Relaxed surfaces of BiAlO3 (R3c)

Miller indices refer to the conventional cell with roughly a = 5.4 Å, c = 13.4 Å. A slab's termination, or an adsorbate's site, needn't be the most stable one. Unless it was free, the lattice is the bulk crystal's, which may come from another functional.

A (11-20) slab (6 Al, 6 Bi and 18 O atoms), relaxed in r2SCAN+rVV10 with the first 14 atoms held:
30
Lattice="5.3977 0 0 0.0841 7.6032 0 0 0 22.3698" pbc="T T F"
O 3.602 1.767 9.697
O 1.155 5.268 9.784
O 3.854 5.268 9.908
O 0.903 1.767 9.995
O 2.377 7.381 10.974
Bi 0.013 0.009 11.185
Al 2.47 1.726 11.185
Bi 0.055 3.811 11.185
Al 2.512 5.528 11.185
O 2.335 3.58 11.396
O 0.945 5.568 12.374
O 3.812 1.467 12.462
O 1.113 1.467 12.585
O 3.644 5.568 12.673
O 4.131 1.773 7.274
O 1.556 1.715 7.426
O 4.924 4.377 7.592
Bi 3.044 3.493 8.07
Bi 2.852 0.261 8.239
Al 0.113 1.497 8.36
O 5.31 7.329 8.525
Al 5.194 5.601 8.773
Al 5.152 1.799 13.597
O 5.267 3.527 13.845
Al 0.155 5.299 14.01
Bi 2.894 4.062 14.131
Bi 3.086 7.294 14.299
O 4.882 0.575 14.778
O 1.598 5.517 14.944
O 4.173 5.574 15.095

A (11-20) slab (6 Al, 6 Bi and 18 O atoms), relaxed in r2SCAN+rVV10 with the first 18 atoms held:
30
Lattice="5.3977 0 0 0.0841 7.6032 0 0 0 22.3698" pbc="T T F"
O 4.131 1.773 6.024
O 1.556 1.715 6.176
O 4.924 4.377 6.342
Bi 3.044 3.493 6.82
Bi 2.852 0.261 6.989
Al 0.113 1.497 7.11
O 5.31 7.329 7.275
Al 5.194 5.601 7.523
O 3.602 1.767 8.447
O 1.155 5.268 8.534
O 0.903 1.767 8.745
O 3.854 5.268 8.658
O 2.377 7.381 9.724
Bi 0.013 0.009 9.935
Al 2.47 1.726 9.935
Bi 0.055 3.811 9.935
Al 2.512 5.528 9.935
O 2.335 3.58 10.146
O 3.871 1.517 11.162
O 0.772 5.611 11.152
O 1.16 1.389 11.296
O 3.46 5.62 11.52
Al 5.198 1.753 12.314
O 5.292 3.487 12.619
Al 0.156 5.282 12.829
Bi 2.891 4.005 12.908
Bi 3.067 7.233 13.1
O 4.957 0.422 13.395
O 1.607 5.457 13.742
O 4.158 5.503 13.895

A (11-20) slab with H added as an adsorbate (6 Al, 6 Bi, 1 H and 18 O atoms, net moment 1 μB), relaxed in r2SCAN+rVV10 with the first 18 atoms held:
31
Lattice="5.3977 0 0 0.0841 7.6032 0 0 0 22.3698" pbc="T T F"
O 4.131 1.773 6.024
O 1.556 1.715 6.176
O 4.924 4.377 6.342
Bi 3.044 3.493 6.82
Bi 2.852 0.261 6.989
Al 0.113 1.497 7.11
O 5.31 7.329 7.275
Al 5.194 5.601 7.523
O 3.602 1.767 8.447
O 1.155 5.268 8.534
O 0.903 1.767 8.745
O 3.854 5.268 8.658
O 2.377 7.381 9.724
Bi 0.013 0.009 9.935
Al 2.47 1.726 9.935
Bi 0.055 3.811 9.935
Al 2.512 5.528 9.935
O 2.335 3.58 10.146
O 3.894 1.621 11.084
O 0.92 5.485 11.234
O 1.094 1.479 11.297
O 3.732 5.386 11.439
Al 5.082 1.485 12.347
Bi 2.59 4.003 12.621
Al 5.153 5.834 12.738
O 5.068 7.561 13.135
O 4.977 3.025 13.185
O 1.193 5.342 13.779
O 3.861 5.298 13.962
H 5.18 3.349 14.067
Bi 2.542 6.942 14.24

A (11-20) slab (6 Al, 6 Bi and 18 O atoms), relaxed in r2SCAN+rVV10 with the first 18 atoms held:
30
Lattice="5.3977 0 0 0.0841 7.6032 0 0 0 22.3698" pbc="T T F"
O 4.131 1.773 6.024
O 1.556 1.715 6.176
O 4.924 4.377 6.342
Bi 3.044 3.493 6.82
Bi 2.852 0.261 6.989
Al 0.113 1.497 7.11
O 5.31 7.329 7.275
Al 5.194 5.601 7.523
O 3.602 1.767 8.447
O 1.155 5.268 8.534
O 0.903 1.767 8.745
O 3.854 5.268 8.658
O 2.377 7.381 9.724
Bi 0.013 0.009 9.935
Al 2.47 1.726 9.935
Bi 0.055 3.811 9.935
Al 2.512 5.528 9.935
O 2.335 3.58 10.146
O 3.903 1.625 11.029
O 0.871 5.563 11.13
O 1.165 1.391 11.364
O 3.685 5.466 11.497
Al 5.099 1.653 12.275
Bi 2.858 3.921 12.655
Al 5.307 5.785 12.69
O 5.004 3.307 12.834
O 4.789 0.024 12.995
O 1.48 5.718 13.606
Bi 2.952 7.094 14.047
O 4.084 5.395 14.064

A (11-20) slab (6 Al, 6 Bi and 18 O atoms), relaxed in HSE06+D4 with the first 18 atoms held:
30
Lattice="5.3977 0 0 0.0841 7.6032 0 0 0 22.3698" pbc="T T F"
O 4.131 1.773 6.024
O 1.556 1.715 6.176
O 4.924 4.377 6.342
Bi 3.044 3.493 6.82
Bi 2.852 0.261 6.989
Al 0.113 1.497 7.11
O 5.31 7.329 7.275
Al 5.194 5.601 7.523
O 3.602 1.767 8.447
O 1.155 5.268 8.534
O 0.903 1.767 8.745
O 3.854 5.268 8.658
O 2.377 7.381 9.724
Bi 0.013 0.009 9.935
Al 2.47 1.726 9.935
Bi 0.055 3.811 9.935
Al 2.512 5.528 9.935
O 2.335 3.58 10.146
O 0.758 5.602 11.139
O 3.867 1.509 11.153
O 1.149 1.38 11.286
O 3.451 5.62 11.509
Al 5.191 1.752 12.297
O 5.288 3.481 12.595
Al 0.163 5.265 12.814
Bi 2.896 4.013 12.875
Bi 3.081 7.225 13.071
O 4.938 0.431 13.38
O 1.613 5.44 13.716
O 4.158 5.501 13.86

A (11-20) slab with H added as an adsorbate (6 Al, 6 Bi, 1 H and 18 O atoms, net moment 1 μB), relaxed in HSE06+D4 with the first 18 atoms held:
31
Lattice="5.3977 0 0 0.0841 7.6032 0 0 0 22.3698" pbc="T T F"
O 4.131 1.773 6.024
O 1.556 1.715 6.176
O 4.924 4.377 6.342
Bi 3.044 3.493 6.82
Bi 2.852 0.261 6.989
Al 0.113 1.497 7.11
O 5.31 7.329 7.275
Al 5.194 5.601 7.523
O 3.602 1.767 8.447
O 1.155 5.268 8.534
O 0.903 1.767 8.745
O 3.854 5.268 8.658
O 2.377 7.381 9.724
Bi 0.013 0.009 9.935
Al 2.47 1.726 9.935
Bi 0.055 3.811 9.935
Al 2.512 5.528 9.935
O 2.335 3.58 10.146
O 3.893 1.615 11.074
O 0.913 5.472 11.219
O 1.086 1.476 11.284
O 3.73 5.377 11.427
Al 5.077 1.479 12.33
Bi 2.596 4.007 12.597
Al 5.155 5.829 12.718
O 5.072 7.552 13.104
O 4.963 3.007 13.177
O 1.201 5.34 13.749
O 3.858 5.3 13.934
H 5.175 3.331 14.052
Bi 2.542 6.932 14.197
